Relaxed surfaces of RbCs2Th6Ga14 (P6/mmm)

Miller indices refer to the conventional cell with roughly a = 4.3 Å, c = 41.5 Å. A slab's termination, or an adsorbate's site, needn't be the most stable one. Unless it was free, the lattice is the bulk crystal's, which may come from another functional.

A (0001) slab (2 Cs, 14 Ga, 1 Rb and 6 Th atoms), relaxed in r2SCAN+rVV10 with the first 19 atoms held:
23
Lattice="4.2514 0 0 -2.1257 3.6818 0 0 0 52.2112" pbc="T T F"
Cs 0 0 12.883
Ga 2.126 1.227 15.8
Ga 0 2.455 15.8
Th 0 0 17.86
Ga 2.126 1.227 19.97
Ga 0 2.455 19.97
Th 0 0 22.099
Ga 2.126 1.227 24.215
Ga 0 2.455 24.215
Th 0 0 26.332
Ga 2.126 1.227 28.452
Ga 0 2.455 28.452
Th 0 0 30.573
Ga 2.126 1.227 32.69
Ga 0 2.455 32.69
Th 0 0 34.806
Ga 2.126 1.227 36.935
Ga 0 2.455 36.935
Th 0 0 39.045
Rb 0 0 8.201
Ga 2.126 1.227 41.105
Ga 0 2.455 41.105
Cs 0 0 43.978

A (0001) slab (2 Cs, 14 Ga, 1 Rb and 6 Th atoms, net moment 0.5 μB), relaxed in r2SCAN+rVV10 with the first 19 atoms held:
23
Lattice="4.2514 0 0 -2.1257 3.6818 0 0 0 52.2112" pbc="T T F"
Cs 0 0 12.883
Ga 2.126 1.227 15.8
Ga 0 2.455 15.8
Th 0 0 17.86
Ga 2.126 1.227 19.97
Ga 0 2.455 19.97
Th 0 0 22.099
Ga 2.126 1.227 24.215
Ga 0 2.455 24.215
Th 0 0 26.332
Ga 2.126 1.227 28.452
Ga 0 2.455 28.452
Th 0 0 30.573
Ga 2.126 1.227 32.69
Ga 0 2.455 32.69
Th 0 0 34.806
Ga 2.126 1.227 36.935
Ga 0 2.455 36.935
Th 0 0 39.045
Rb 0 0 8.296
Ga 2.126 1.227 41.108
Ga 0 2.455 41.108
Cs 0 0 43.977
